Relaxed surfaces of Li2MgF4 (P4122)

Miller indices refer to the conventional cell with roughly a = 5.9 Å, c = 8.3 Å. A slab's termination, or an adsorbate's site, needn't be the most stable one. Unless it was free, the lattice is the bulk crystal's, which may come from another functional.

A (100) slab (32 F, 16 Li and 8 Mg atoms), relaxed in r2SCAN+rVV10:
56
Lattice="5.8115 0 0 0 8.1768 0 0 0 25.943" pbc="T T F"
F 1.387 5.983 7.104
F 4.433 6.126 7.104
Li 5.746 4.891 7.231
Li 0.073 7.217 7.236
Mg 2.91 6.055 8.354
F 0.103 0.212 8.536
F 5.722 3.724 8.535
F 2.993 4.084 8.61
F 2.831 8.027 8.609
Li 4.316 0.746 9.049
Li 1.51 3.179 9.035
F 4.279 5.991 9.871
F 1.544 6.123 9.872
Mg 4.441 4.054 9.975
Mg 1.384 8.058 9.976
F 1.526 1.864 10.241
F 4.301 2.073 10.241
F 3.015 3.943 11.443
F 5.782 3.963 11.403
Li 1.47 5.093 11.44
Li 4.355 7.017 11.441
F 0.043 8.15 11.402
F 2.813 8.171 11.44
Li 0.008 1.969 11.638
Mg 2.913 1.968 11.662
F 1.455 1.878 12.919
F 4.371 2.058 12.92
Li 4.574 4.012 12.943
Li 1.253 8.101 12.943
F 4.371 5.966 12.966
F 1.455 6.146 12.965
Li 0.007 6.057 14.247
Mg 2.913 6.057 14.223
Li 4.356 1.005 14.446
Li 1.472 2.929 14.445
F 3.013 4.082 14.445
F 2.812 8.031 14.442
F 5.783 4.061 14.483
F 0.045 8.052 14.482
F 4.301 5.952 15.645
F 1.525 6.161 15.644
Mg 4.442 3.97 15.909
Mg 1.385 8.143 15.91
F 1.547 1.902 16.014
F 4.282 2.034 16.013
Li 1.511 4.834 16.836
Li 4.317 7.267 16.85
F 2.995 3.938 17.276
F 5.724 4.3 17.35
F 2.834 8.173 17.275
F 0.104 7.813 17.35
Mg 2.917 1.967 17.532
Li 5.754 3.129 18.649
Li 0.08 0.803 18.654
F 4.44 1.894 18.781
F 1.393 2.038 18.781

A (100) slab (32 F, 16 Li and 8 Mg atoms), relaxed in r2SCAN+rVV10:
56
Lattice="5.8115 0 0 0 8.1768 0 0 0 26.059" pbc="T T F"
Li 4.2 3.957 7.437
F 4.197 5.877 7.381
F 3.319 2.379 7.501
Li 4.144 1.096 8.524
Li 1.793 2.935 8.559
F 5.718 4.043 8.618
Li 5.641 6.218 8.576
F 2.698 8.094 8.711
F 5.648 8.121 8.674
Mg 3.012 6.243 8.809
F 2.929 4.329 8.986
F 1.368 6.24 9.873
Mg 1.22 0.062 10.011
F 4.412 6.061 10.135
F 1.494 1.992 10.19
Mg 4.513 4.059 10.18
F 4.317 2.11 10.257
F 2.723 0.039 11.465
F 0.041 0.075 11.55
Li 1.482 5.084 11.54
Mg 2.898 2.008 11.641
F 3.066 3.993 11.611
F 5.794 3.992 11.603
Li 4.34 7.203 11.664
Li 5.793 2.02 11.762
F 1.472 1.962 12.944
F 4.315 2.054 12.987
Li 1.323 8.135 12.979
Li 4.489 4.046 13.08
F 1.497 6.143 13.072
F 4.339 6.05 13.115
Li 0.018 6.109 14.297
Li 1.471 3.114 14.395
Mg 2.913 6.096 14.418
F 2.746 8.081 14.448
Li 4.33 0.995 14.519
F 5.77 4.164 14.509
F 0.018 8.08 14.456
F 3.089 4.127 14.594
F 1.495 6.198 15.802
F 1.4 1.973 15.924
F 4.318 6.081 15.869
Mg 1.299 8.148 15.879
Mg 4.592 4.15 16.048
F 4.443 2.152 16.186
F 2.883 0.241 17.073
Mg 2.8 2.154 17.251
F 3.114 4.006 17.348
F 0.163 4.033 17.385
F 0.093 8.131 17.441
Li 0.171 2.13 17.483
Li 1.667 5.184 17.535
Li 4.018 7.023 17.5
F 2.492 6.468 18.558
Li 1.611 8.045 18.622
F 1.614 1.788 18.678

A (110) slab (48 F, 24 Li and 12 Mg atoms), relaxed in r2SCAN+rVV10:
84
Lattice="8.1768 0 0 0 8.2187 0 0 0 26.6481" pbc="T T F"
Li 5.756 1.272 8.017
F 5.93 7.517 8.016
F 0.004 1.157 8.126
F 1.928 2.993 8.126
Li 6.085 5.012 8.129
F 4.239 5.288 8.115
F 3.914 0.947 8.169
Li 0.037 3.142 8.173
F 6.156 3.064 8.244
F 7.94 5.006 8.237
F 2.156 7.4 8.258
Mg 1.924 1.113 8.356
Mg 4.073 7.153 8.352
Li 3.068 4.129 9.045
Li 7.295 8.098 9.161
F 6.038 1.107 10.129
Mg 0.021 5.187 10.122
Mg 6.116 3.066 10.199
F 8.085 3.188 10.222
F 6.188 5.051 10.208
F 2.088 1.012 10.267
F 1.99 5.184 10.331
F 0.091 7.11 10.296
F 4.021 7.261 10.261
Li 4.019 0.962 10.402
F 4.146 3.037 10.357
Li 2.04 7.283 10.353
Li 0.998 2.08 11.313
Li 5.105 6.165 11.305
Li 6.131 0.909 12.159
F 6.05 3.009 12.185
F 0.073 5.182 12.161
Li 8.174 7.27 12.204
F 8.09 0.99 12.344
F 4.161 1.094 12.282
Mg 2.038 5.189 12.342
F 1.982 7.124 12.286
Mg 4.076 3.029 12.367
F 2.111 3.192 12.366
F 4.013 5.026 12.367
F 6.19 7.228 12.36
Li 7.158 4.117 13.313
Li 3.07 8.211 13.335
F 6.199 0.917 14.282
Mg 8.164 1.08 14.281
F 4.001 3.119 14.304
F 2.101 5.1 14.288
Mg 6.127 7.139 14.306
F 8.101 7.302 14.281
F 0.073 3.016 14.366
Li 4.086 5.058 14.444
F 6.07 5.204 14.362
F 1.962 1.1 14.463
Li 2.042 3.2 14.489
F 4.162 7.146 14.487
Li 5.086 2.03 15.335
Li 1.016 6.163 15.343
Li 8.107 3.147 16.246
F 0.058 1.072 16.291
Li 6.128 5.045 16.295
F 6.078 7.144 16.317
F 3.996 0.921 16.426
Mg 2.027 1.044 16.45
F 6.176 3.097 16.381
F 8.109 5.067 16.387
F 4.18 5.219 16.352
F 2.099 7.277 16.44
F 1.949 3.002 16.52
Mg 4.109 7.141 16.526
Li 3.207 4.23 17.487
Li 7.157 8.199 17.603
Mg 6.012 2.997 18.292
Mg 8.161 5.175 18.296
F 2.067 1.045 18.404
F 6.245 4.928 18.39
F 3.852 7.322 18.412
Li 4.126 0.967 18.475
F 6.017 1.116 18.522
F 4.092 2.953 18.522
F 8.003 3.163 18.479
F 0.15 7.04 18.533
Li 1.996 7.316 18.519
Li 1.667 2.837 18.631
F 1.842 4.811 18.632

A (001) slab (64 F, 32 Li and 16 Mg atoms), relaxed in r2SCAN+rVV10:
112
Lattice="8.2187 0 0 0 8.2187 0 0 0 30.6736" pbc="T T F"
Li 4.729 2.733 8.047
F 0.973 1.096 8.096
F 7.255 2.918 8.087
F 2.955 3.138 8.149
F 5.062 5.067 8.087
F 3.238 7.012 8.069
F 5.153 0.883 8.239
Li 3.08 5.134 8.246
F 6.991 7.276 8.248
Li 7.343 0.906 8.268
Mg 0.987 2.974 8.264
F 1.115 4.91 8.275
Mg 5.121 7.019 8.268
Li 2.067 8.14 9.006
Li 6.365 4.208 9.115
F 5.081 2.978 10.004
Mg 5.182 1.027 10.225
F 7.113 0.981 10.21
F 1.067 3.175 10.217
Li 3.122 3.166 10.239
F 3.02 5.077 10.202
Mg 1.087 5.212 10.203
F 5.147 7.263 10.214
Li 7.33 7.286 10.157
F 3.182 1.081 10.287
F 7.313 5.222 10.312
F 1.02 7.143 10.27
Li 8.199 2.034 11.278
Li 4.076 6.139 11.286
F 5.019 1.127 12.184
F 3.129 3.023 12.193
F 0.912 5.201 12.194
F 7.216 7.141 12.213
Li 0.916 7.302 12.248
Mg 3.004 1.084 12.254
Li 5.029 3.173 12.313
F 7.103 3.197 12.338
F 5.191 5.082 12.331
Mg 7.128 5.212 12.275
F 1.076 1.001 12.354
F 3.022 7.306 12.354
Li 6.159 0.008 13.283
Li 2.052 4.114 13.277
F 3.027 0.92 14.235
F 7.129 5.024 14.244
Li 0.915 0.914 14.316
Mg 7.127 3.024 14.319
F 5.19 3.11 14.265
Li 5.027 5.032 14.32
Mg 3.014 7.134 14.321
F 1.082 7.219 14.257
F 7.213 1.09 14.376
F 0.911 3.033 14.382
F 3.109 5.196 14.376
F 5.021 7.136 14.383
Li 4.105 2.047 15.34
Li 0.004 6.157 15.333
F 1.001 1.086 16.298
F 7.307 3.027 16.291
F 5.115 5.2 16.298
F 3.198 7.142 16.292
F 5.199 0.915 16.43
Li 7.301 0.922 16.354
Mg 1.096 3.025 16.353
F 3.028 3.109 16.416
F 1.082 5.029 16.439
Li 3.195 5.023 16.358
Mg 5.201 7.134 16.355
F 7.138 7.219 16.408
Li 2.057 0.005 17.396
Li 6.169 4.117 17.391
F 7.137 0.973 18.343
F 1.087 3.196 18.32
F 3.034 5.11 18.32
F 5.225 7.306 18.335
Mg 5.2 1.102 18.399
Li 3.193 3.193 18.426
Mg 1.106 5.193 18.42
Li 7.299 7.282 18.36
F 3.197 1.091 18.48
F 5.112 3.032 18.461
F 7.309 5.237 18.49
F 0.981 7.132 18.48
Li 0.034 2.03 19.387
Li 4.129 6.144 19.396
F 5.015 1.112 20.361
F 3.089 3.034 20.403
Mg 7.146 5.136 20.448
F 0.928 5.191 20.387
Li 0.988 7.275 20.435
F 1.09 0.967 20.472
Mg 3.023 1.103 20.471
Li 4.998 3.176 20.516
F 7.181 3.153 20.46
F 5.215 5.091 20.464
F 3.043 7.284 20.456
F 7.247 7.088 20.67
Li 5.963 0.098 21.558
Li 2.042 4.031 21.668
F 2.994 0.801 22.399
Li 1.03 1.025 22.427
Mg 7.207 2.91 22.406
F 5.337 3.167 22.426
Li 4.986 5.015 22.406
F 7.175 4.992 22.435
Mg 3.122 7.083 22.41
F 1.154 7.247 22.525
F 7.266 0.957 22.587
F 0.872 2.902 22.604
F 3.136 5.205 22.577
Li 7.599 6.843 22.627
F 5.073 7.028 22.586

A (210) slab (64 F, 32 Li and 16 Mg atoms), relaxed in r2SCAN+rVV10:
112
Lattice="8.1768 0 0 0 12.9949 0 0 0 25.9302" pbc="T T F"
F 6.214 9.298 6.962
F 0.006 11.221 7.749
Mg 6.224 10.964 7.775
Li 5.504 8.03 7.964
F 4.315 11.242 7.959
F 6.323 12.939 8.071
F 6.284 6.448 8.391
Li 8.063 6.619 8.448
Mg 0.044 0.009 8.513
F 1.994 0.129 8.64
Li 0.95 9.882 8.594
Li 4.25 0.072 8.652
F 8.093 1.815 9.032
F 4.199 1.895 8.957
F 0.348 8.254 9.028
F 4.043 8.509 8.961
Li 2.222 2.04 9.258
Li 6.112 2.059 9.278
F 2.218 3.817 9.607
F 6.136 10.416 9.636
Mg 4.152 10.305 9.699
Li 4.031 3.622 9.798
F 5.982 3.879 9.767
F 2.155 10.502 9.813
Li 3.332 7.322 10.088
Mg 6.152 5.756 10.212
F 8.158 5.928 10.223
F 4.19 5.766 10.435
F 4.013 12.198 10.399
F 0.107 12.375 10.35
Mg 2.079 12.39 10.527
Li 1.128 4.481 10.895
F 6.252 7.623 10.928
Mg 0.014 7.851 10.938
F 1.986 1.263 11.031
Li 0.066 1.523 10.961
F 6.306 1.413 11.059
Li 7.148 11.031 11.076
F 1.989 7.793 11.195
Li 6.166 3.253 11.628
F 0.095 9.661 11.631
F 4.064 9.729 11.568
F 8.174 3.241 11.733
F 4.171 3.293 11.683
Li 2.084 9.777 11.798
F 6.093 5.162 12.149
Mg 4.12 5.107 12.338
Li 5.19 8.416 12.289
F 2.154 11.644 12.302
Li 3.097 1.957 12.36
F 2.149 5.269 12.387
Li 4.136 11.54 12.373
F 6.077 11.759 12.371
Mg 6.129 0.65 12.818
F 4.033 7.017 12.944
F 0.086 7.216 12.85
F 8.121 0.78 12.987
F 4.175 0.581 13.08
Mg 2.04 7.147 13.113
F 6.237 2.528 13.543
Mg 0.031 2.69 13.592
Li 7.185 5.84 13.571
F 1.988 9.033 13.56
F 6.242 9.148 13.629
Li 0.048 9.252 13.557
Li 1.102 12.375 13.641
F 2.005 2.635 13.781
Li 6.173 11.015 14.132
F 0.082 4.503 14.247
F 4.086 4.556 14.198
Li 2.078 4.544 14.303
F 4.184 11.131 14.299
F 8.153 11.063 14.362
F 6.078 0.004 14.735
F 2.218 6.384 14.871
F 6.074 6.534 14.9
Li 3.059 9.761 14.854
F 2.163 0.174 15.002
Li 5.216 3.316 15.035
Li 4.155 6.274 14.969
Mg 4.102 12.941 14.992
Mg 6.167 8.402 15.403
F 0.102 2.03 15.495
F 8.102 8.593 15.531
F 4.196 8.417 15.58
F 4.07 1.869 15.707
Mg 2.063 2.041 15.718
Li 7.421 0.474 15.842
Li 8.119 4.175 16.133
F 6.244 10.29 16.117
F 1.894 3.918 16.163
Mg 0.064 10.487 16.231
F 6.306 3.98 16.323
F 2.048 10.376 16.294
Li 2.024 5.738 16.652
Li 6.311 5.757 16.672
F 4.005 5.982 16.898
F 4.437 12.538 16.902
F 0.11 5.902 16.973
F 8.131 12.283 16.969
Li 0.161 7.725 17.278
F 6.082 7.668 17.29
Li 5.038 10.909 17.337
Mg 4.132 7.788 17.418
Li 3.975 1.178 17.482
F 2.196 1.349 17.539
F 2.234 7.853 17.86
F 0.227 9.55 17.971
Li 1.416 12.762 17.967
F 4.095 9.571 18.181
Mg 2.135 9.828 18.156
F 2.126 11.494 18.968
